Relaxed structures: P42/mnm MgF2(100) on P4/nmm BaZrN2(001)

4 cells of MgF2(100) on 3 of BaZrN2(001), with [001] along [110]; the film is strained by −2.8% and −3.7% in the plane and +3.7% along its normal. The learned potential PET-MAD placed the film on the substrate, for up to three pairs of terminations. DFT then relaxed up to 6 Å on each side of the interface, with the rest of the substrate held and the rest of the film rigid, and the same atoms of each slab alone.

The strained slab of P42/mnm MgF2(100) alone (64 F and 32 Mg atoms), relaxed in r2SCAN+rVV10:
96
Lattice="4.1627 4.1627 0 -8.3253 4.1627 0 0 0 32" pbc="T T F"
F -0.478 0.534 6.684
F 1.605 2.615 6.683
F -3.6 3.656 6.684
F -1.519 5.738 6.685
Mg 1.046 1.092 7.637
Mg -4.158 2.132 7.637
Mg 3.127 3.173 7.637
Mg -2.076 4.214 7.637
F -2.342 2.398 8.447
F -0.261 4.479 8.447
F -5.464 5.52 8.447
F -3.382 7.601 8.447
F 0.226 1.911 9.201
F -4.977 2.951 9.202
F 2.308 3.991 9.201
F -2.896 5.032 9.202
Mg -1.52 1.575 10.034
Mg 0.562 3.656 10.034
Mg -4.642 4.697 10.034
Mg -2.561 6.778 10.034
F -1.166 3.302 10.899
F -6.369 4.342 10.899
F 0.916 5.383 10.899
F -4.287 6.424 10.899
F -0.645 0.699 11.564
F 1.436 2.781 11.565
F -3.767 3.821 11.565
F -1.686 5.903 11.565
Mg -4.126 2.099 12.433
Mg -2.045 4.181 12.433
Mg -7.248 5.221 12.433
Mg -5.167 7.303 12.433
F -2.424 2.475 13.319
F -0.343 4.556 13.319
F -5.546 5.597 13.319
F -3.465 7.678 13.319
F 0.178 1.955 13.925
F -5.025 2.995 13.925
F 2.26 4.036 13.925
F -2.944 5.077 13.925
Mg -1.525 1.579 14.81
Mg 0.556 3.66 14.81
Mg -4.647 4.701 14.81
Mg -2.566 6.782 14.81
F -1.147 3.284 15.699
F -6.35 4.324 15.699
F 0.935 5.365 15.699
F -4.269 6.406 15.699
F -0.626 0.683 16.302
F 1.455 2.764 16.302
F -3.748 3.805 16.302
F -1.667 5.886 16.302
Mg -4.126 2.099 17.19
Mg -2.045 4.181 17.19
Mg -7.248 5.221 17.19
Mg -5.167 7.303 17.19
F -2.424 2.475 18.076
F -0.343 4.556 18.076
F -5.546 5.597 18.076
F -3.465 7.678 18.076
F 0.178 1.955 18.682
F -5.025 2.995 18.682
F 2.26 4.036 18.682
F -2.944 5.077 18.682
Mg -1.525 1.579 19.567
Mg 0.556 3.66 19.567
Mg -4.647 4.701 19.567
Mg -2.566 6.782 19.567
F -1.166 3.3 20.437
F -6.369 4.341 20.437
F 0.916 5.382 20.437
F -4.288 6.422 20.437
F -0.648 0.703 21.1
F 1.434 2.785 21.1
F -3.77 3.825 21.1
F -1.688 5.907 21.1
Mg -4.123 2.097 21.959
Mg -2.042 4.178 21.959
Mg -7.245 5.219 21.959
Mg -5.163 7.3 21.959
F -2.378 2.433 22.799
F -0.297 4.514 22.799
F -5.5 5.554 22.799
F -3.419 7.636 22.799
F 0.259 1.878 23.551
F -4.944 2.919 23.551
F 2.341 3.959 23.551
F -2.863 5 23.551
Mg -1.555 1.611 24.361
Mg 0.526 3.693 24.361
Mg -4.677 4.733 24.361
Mg -2.596 6.815 24.361
F -0.988 3.126 25.334
F -6.191 4.167 25.334
F 1.093 5.207 25.334
F -4.11 6.248 25.334
